Relaxed structures from a DFT study of these cases:
- a 2-atom Co cluster on chlorinated monoclinic HfO2(-111), with 2.3 terminal Cl and 6.9 bridging Cl per nm²
- a single Co adatom on chlorinated monoclinic HfO2(-111), with 2.3 terminal Cl and 6.9 bridging Cl per nm²
- a 3-atom Co cluster on chlorinated monoclinic HfO2(-111), with 2.3 terminal Cl and 6.9 bridging Cl per nm²

They can include metastable forms and reference structures, such as a clean host or a free molecule. Learned potentials proposed many of the starting structures, and made any amorphous part.

A slab (Cl24Co3Hf36O60, net moment 3 μB), relaxed in rev-vdW-DF2 with the first 42 atoms held:
123
Lattice="11.8704 0 0 -4.9449 11.0328 0 0 0 29.8" pbc="T T F"
Cl 4.512 2.11 2
Cl -1.093 5.788 2
Cl 5.172 9.465 2
Cl -0.351 2.509 2.469
Cl 5.914 6.186 2.469
Cl 0.309 9.864 2.469
Cl 7.945 3.608 2.684
Cl 2.34 7.286 2.684
Cl -3.266 10.963 2.684
Cl 7.888 0.628 2.99
Cl 2.283 4.305 2.99
Cl -3.322 7.983 2.99
O 10.39 0.468 4.191
Hf 9.594 2.335 4.177
O 4.785 4.146 4.191
Hf 3.989 6.013 4.177
O -0.82 7.824 4.191
Hf -1.616 9.69 4.177
Hf 3.752 2.41 4.281
Hf -1.853 6.087 4.281
Hf 4.412 9.765 4.281
O 4.139 0.48 4.472
O -1.466 4.158 4.472
O 4.8 7.835 4.472
Hf 6.124 0.074 4.666
Hf 0.519 3.752 4.666
Hf 6.784 7.429 4.666
O 1.78 2.051 4.76
O 8.045 5.728 4.76
O 2.44 9.406 4.76
Hf 0.452 0.42 4.874
Hf 6.717 4.098 4.874
Hf 1.112 7.776 4.874
O 5.896 2.092 5.122
O 0.29 5.77 5.122
O 6.556 9.447 5.122
O -0.585 2.196 5.509
O 5.681 5.874 5.509
O 0.076 9.551 5.509
O 8.383 2.891 5.671
O 2.778 6.569 5.671
O -2.828 10.246 5.671
O 3.752 2.918 6.406
O -1.835 6.617 6.404
O 4.418 10.283 6.415
O 6.624 0.198 6.759
O 1.019 3.854 6.757
O 7.292 7.552 6.76
O 0.222 0.282 6.999
O 6.491 3.953 7.008
O 0.878 7.653 7.003
Hf 5.436 2.027 7.272
Hf -0.144 5.702 7.306
Hf 6.095 9.374 7.296
O 4.186 0.399 7.458
O -1.414 4.08 7.459
O 4.85 7.765 7.481
Hf -0.28 2.308 7.647
Hf 8.527 3.461 7.685
Hf 5.99 5.997 7.662
Hf 2.901 7.146 7.716
Hf 0.389 9.669 7.657
Hf -2.69 10.831 7.684
O 4.067 5.355 7.79
O 9.668 1.672 7.873
O -1.539 9.042 7.892
Hf 8.4 0.04 8.014
Hf 2.794 3.772 8.002
Hf -2.782 7.402 7.992
O 1.74 1.813 8.322
O 8.063 5.478 8.291
O 2.4 9.191 8.329
O 1.632 5.594 8.499
O -3.975 9.266 8.543
O 7.229 1.894 8.558
O 4.473 2.772 8.911
O -1.099 6.489 8.94
O 5.144 10.177 8.942
O -0.168 2.877 9.695
O 6.198 6.547 9.651
O 0.495 10.243 9.72
O 8.873 3.579 9.804
O 3.192 7.293 9.798
O -2.344 10.969 9.804
O 2.345 3.659 10.168
O -3.215 7.357 10.19
O 3.008 11.026 10.22
Hf 1.521 1.705 10.449
Hf 7.786 5.361 10.42
O 0.212 0.047 10.501
O 6.494 3.72 10.518
O 4.211 5.225 10.523
Hf 2.171 9.04 10.531
Hf 7.727 2.015 10.623
Hf -3.482 9.378 10.6
O 0.826 7.386 10.686
Hf 2.199 5.703 10.755
O 9.699 1.585 10.935
Hf 4.501 3.345 10.886
Hf -1.152 7.013 11.019
O -1.508 8.969 10.972
Hf 5.194 10.707 10.972
Hf -1.383 3.438 11.22
O 4.15 8.974 11.182
Hf -0.745 10.845 11.212
O 3.375 1.675 11.333
O -2.217 5.313 11.32
Hf 4.855 7.035 11.257
Cl 0.38 4.925 12.315
Cl 6.681 8.83 12.323
Cl 5.915 1.625 12.357
Cl 0.232 2.008 12.684
Cl 6.668 5.82 12.662
Co 1.202 7.526 12.771
Cl 0.92 9.805 12.799
Cl 8.608 3.151 12.941
Co 3.439 8.642 12.947
Cl -2.637 10.558 12.925
Co 3.215 6.32 12.99
Cl 3.643 4.152 13.245
Cl 4.309 10.791 13.415
Cl -1.119 7.346 13.519
Cl 2.587 7.716 14.746
